Relaxed structures: amorphous Hf58Y30Al12 oxide

A learned potential made each cell by melting and quenching, and DFT then relaxed it at 0 K.

A cell of the glass, with its volume free (Al4Hf21O66Y12), relaxed in r2SCAN+rVV10:
103
Lattice="11.0104 0 0 0 11.0104 0 0 0 11.0104" pbc="T T T"
O 4.634 0.857 0.173
Hf 9.17 3.447 0.162
Y 8.988 6.628 0.209
O 7.407 4.701 0.259
O 9.933 10.84 0.559
O 10.816 2.358 0.898
O 8.39 8.603 0.954
O 2.343 8.818 0.958
O 4.936 9.325 1.026
Al 3.134 3.853 1.058
Hf 3.316 10.667 1.051
O 8.246 1.994 1.241
O 4.452 5.01 1.192
Y 6.381 0.673 1.437
O 9.702 4.852 1.516
O 1.428 0.384 1.598
O 1.529 4.421 1.553
Y 4.076 7.326 1.628
O 10.591 7.251 1.76
Al 9.33 0.8 1.944
O 5.736 2.627 1.993
O 3.02 2.508 2.166
Y 6.436 4.591 2.284
Hf 0.975 8.562 2.324
Hf 1.06 2.344 2.601
Hf 0.277 5.514 2.647
Al 8.751 9.02 2.588
O 5.916 6.696 2.784
O 8.066 10.682 2.795
O 4.122 0.031 2.869
O 1.896 6.89 2.985
O 10.365 9.521 3.182
O 10.344 1.253 3.281
Y 4.545 2.127 3.723
O 4.041 8.426 3.666
O 0.383 3.827 3.878
O 8.109 8.077 3.928
O 1.738 9.514 4.064
O 1.653 1.285 4.307
O 7.008 1.552 4.293
Al 3.552 10.046 4.305
O 5.885 4.006 4.412
O 8.646 4.767 4.41
Hf 5.669 7.549 4.529
Hf 0.198 10.886 4.536
O 10.854 6.329 4.658
Hf 7.606 10.836 5.005
O 3.359 3.217 5.187
Hf 7.575 3.26 5.19
Hf 8.894 6.717 5.184
O 6.085 9.509 5.154
O 4.124 0.518 5.324
Y 2.304 7.427 5.286
O 4.193 6.427 5.419
O 9.48 10.999 5.622
Hf 10.857 4.276 5.776
O 6.921 6.543 5.875
O 3.407 9.234 6.053
Hf 2.521 1.702 6.203
Y 4.673 4.489 6.344
O 9.242 2.942 6.515
O 0.983 11.003 6.536
O 0.809 2.735 6.684
O 6.787 0.473 6.782
O 6.741 3.632 6.942
O 1.163 5.329 6.878
O 9.48 5.423 6.919
O 9.037 7.889 6.884
Hf 4.956 10.3 6.874
Y 10.313 1.14 7.588
O 1.584 8.009 7.566
O 3.244 0.399 7.698
O 5.644 8.514 7.686
O 3.39 2.852 7.756
Hf 7.264 7.41 7.752
Hf 8.379 4.19 8.124
Y 10.854 6.761 8.235
Hf 1.888 9.961 8.191
O 4.059 5.439 8.26
O 8.766 10.873 8.504
Y 1.741 3.968 8.684
O 7.05 5.634 8.66
O 5.337 0.007 8.788
Hf 7.12 0.997 8.844
Hf 3.15 7.052 8.948
O 3.417 9.067 9.14
O 0.163 10.412 9.211
O 0.438 2.208 9.283
O 8.554 2.516 9.282
Hf 4.002 1.586 9.37
O 5.811 2.579 9.362
O 9.691 4.927 9.615
O 1.596 6.055 9.577
O 7.593 8.234 9.556
O 10.148 7.93 9.891
Y 5.381 4.753 10.043
Y 5.601 9.134 10.024
O 2.438 0.317 10.136
Hf 9.08 9.641 10.118
O 3.255 3.354 10.366
O 4.597 6.999 10.386
O 7.237 10.836 10.53
Hf 0.57 0.8 10.717

A cell of the glass, with its volume free (Al5Hf21O66Y11), relaxed in r2SCAN+rVV10:
103
Lattice="10.9533 0 0 0 10.9533 0 0 0 10.9533" pbc="T T T"
Hf 0.159 4.433 0.127
Al 8.953 6.865 0.091
O 3.766 9.909 0.132
O 9.45 2.69 0.241
Y 7.248 0.094 0.291
O 7.23 6.404 0.643
O 2.579 7.711 0.596
Hf 3.281 5.891 0.878
O 6.811 2.05 1.048
O 5.098 4.872 1.125
O 3.104 2.261 1.235
Hf 7.979 3.754 1.155
O 9.551 5.014 1.439
O 9.686 7.742 1.43
O 9.05 10.766 1.532
Hf 10.222 1.412 1.713
Hf 0.78 7.989 1.706
O 0.636 3.149 1.793
O 1.151 5.999 1.775
O 6.673 9.542 1.8
Y 5.105 2.726 2.195
Y 4.457 9.501 2.23
O 4.364 7.026 2.396
O 0.828 0.519 2.637
Hf 8.611 9.075 2.6
Hf 6.205 6.187 2.667
O 8.982 2.587 2.854
O 6.945 4.326 2.866
O 4.526 0.632 2.961
Hf 2.084 2.169 3
O 2.31 8.727 3.004
O 7.515 7.504 3.339
Y 0.008 4.844 3.39
O 10.739 8.888 3.414
O 3.538 3.32 3.753
Hf 1.351 10.143 4.116
O 6.202 2.238 4.273
O 1.885 5.566 4.446
O 8.417 9.795 4.425
O 0.937 3.165 4.462
Hf 7.941 3.193 4.522
Y 3.363 7.095 4.481
O 4.583 9.001 4.549
O 2.553 0.78 4.58
O 9.164 4.846 4.598
O 5.513 6.281 4.651
Hf 4.635 1.218 4.939
Y 6.707 8.702 5.124
Hf 2.455 3.968 5.615
O 0.12 10.71 5.603
O 8.942 2.2 5.904
Y 9.878 8.905 5.88
O 2.286 9.312 5.922
Al 8.848 5.807 6.03
O 10.34 6.825 5.959
O 5.79 10.794 5.953
O 4.167 2.892 6.104
O 7.164 4.546 6.217
O 7.71 7.116 6.399
O 3.682 5.784 6.551
Hf 4.176 9.588 6.585
Hf 5.735 5.954 6.678
O 1.606 2.228 6.772
Hf 1.455 0.305 7.038
O 5.522 8.057 7.027
O 3.622 0.547 7.051
Y 10.653 3.142 7.206
O 8.142 9.556 7.19
O 1.396 4.793 7.323
Y 8.135 0.808 7.378
O 9.31 4.993 7.565
O 6.569 2.216 7.88
Hf 4.586 2.337 7.998
Y 0.073 6.549 8.04
O 10.835 8.822 7.951
O 10.588 0.805 8.071
O 5.207 4.449 8.146
Hf 7.521 4.024 8.271
Hf 7.265 8.292 8.45
O 8.928 2.663 8.58
Hf 3.121 5.232 8.606
O 3.878 9.242 8.559
O 6.807 6.274 8.758
O 2.094 7.056 8.778
O 3.11 3.23 8.973
O 1.656 10.577 9.04
O 6.337 9.764 9.529
Hf 10.439 10.016 9.494
O 4.491 1.073 9.61
O 0.393 3.062 9.562
O 8.774 0.288 9.661
Al 9.999 1.799 9.706
Al 4.689 10.318 9.664
O 8.763 8.252 9.814
Hf 2.381 8.733 9.835
O 10.192 5.955 10.094
O 4.366 6.2 10.075
Y 2.266 1.656 10.301
O 7.137 4.183 10.26
Al 6.054 5.628 10.403
O 2.061 4.949 10.523
O 0.121 0.784 10.823
O 0.556 8.973 10.868

A cell of the glass, with its volume free (Al4Hf21O66Y12), relaxed in r2SCAN+rVV10:
103
Lattice="10.997 0 0 0 10.997 0 0 0 10.997" pbc="T T T"
O 6.25 10.779 0.041
Al 10.019 9.624 0.123
O 0.012 2.029 0.168
Hf 4.121 0.807 0.492
O 5.695 2.214 0.744
O 0.079 4.806 0.843
Hf 7.65 6.558 0.806
Hf 10.978 7.047 0.831
O 6.676 8.222 0.754
Hf 4.351 6.024 0.862
O 0.456 9.01 0.903
Y 2.028 3.474 0.951
O 9.052 10.808 1.021
O 8.926 3.099 1.485
Y 2.646 8.953 1.713
Hf 10.072 1.336 1.845
O 2.68 1.503 1.837
O 4.541 10.41 1.932
Y 7.054 10.064 1.995
O 3.521 4.624 2.143
O 9.349 6.478 2.141
O 1.405 7.023 2.186
O 6.38 5.762 2.251
Y 6.827 3.111 2.4
Hf 10.032 4.53 2.569
O 4.057 7.239 2.56
O 0.429 0.136 2.702
O 0.328 2.916 2.864
Al 2.086 0.74 3.336
O 6.453 0.875 3.283
O 9.072 9.194 3.502
O 9.085 1.157 3.639
O 5.99 8.973 3.641
O 2.682 10.079 3.641
O 8.481 4.335 3.767
Y 2.478 5.94 3.768
Hf 5.716 6.999 3.83
Hf 4.733 10.586 4.021
O 0.156 5.274 4.067
O 3.617 1.346 4.298
Y 9.707 7.214 4.346
Hf 10.325 10.434 4.34
O 6.567 3.094 4.658
O 7.532 6.669 4.684
O 4.622 5.546 4.761
O 1.049 1.186 4.913
Hf 0.648 3.212 4.854
O 2.37 4.012 5.046
Hf 7.572 1.19 5.08
Y 4.409 3.224 5.114
O 0.178 8.793 5.176
O 2.464 7.201 5.58
Hf 8.064 4.394 5.699
O 6.295 10.879 5.699
O 9.202 0.038 5.938
O 4.101 9.898 5.889
O 10.091 3.552 6.007
O 5.593 7.776 6.072
Y 2.694 0.462 6.352
O 9.122 6.2 6.39
O 7.946 2.509 6.655
Y 4.074 6.329 6.747
Al 5.654 9.537 6.704
O 4.36 1.958 6.78
Hf 7.398 7.19 6.781
Hf 1.177 8.088 6.879
O 6.614 5.195 7.044
O 7.457 9.142 7.342
O 0.651 6.232 7.442
Al 9.513 2.765 7.473
O 10.194 8.568 7.656
O 2.054 1.768 7.907
O 3.349 4.563 7.871
O 1.934 9.797 7.894
Hf 9.328 10.451 7.905
O 10.227 1.367 8.148
O 9.098 4.281 8.345
O 2.8 7.317 8.294
O 5.041 9.208 8.432
Hf 3.801 2.64 8.568
Y 9.845 6.597 8.65
O 7.501 6.872 8.806
O 7.763 0.072 8.982
O 5.755 3.263 8.978
Hf 1.848 5.459 8.981
Hf 7.127 4.678 9.137
O 0.567 3.975 9.325
Hf 3.285 8.99 9.317
O 4.711 0.929 9.388
Y 1.086 0.853 9.549
O 10.464 10.321 9.621
Y 6.847 9.109 9.681
Hf 6.591 1.483 9.917
O 8.029 2.898 10.048
O 0.627 6.796 9.999
O 2.853 2.239 10.394
Hf 9.907 3.653 10.415
O 2.991 5.149 10.647
O 8.812 5.405 10.574
O 6.094 5.563 10.726
O 2.72 10.395 10.695
O 3.712 7.815 10.926
O 9.186 8.052 10.886
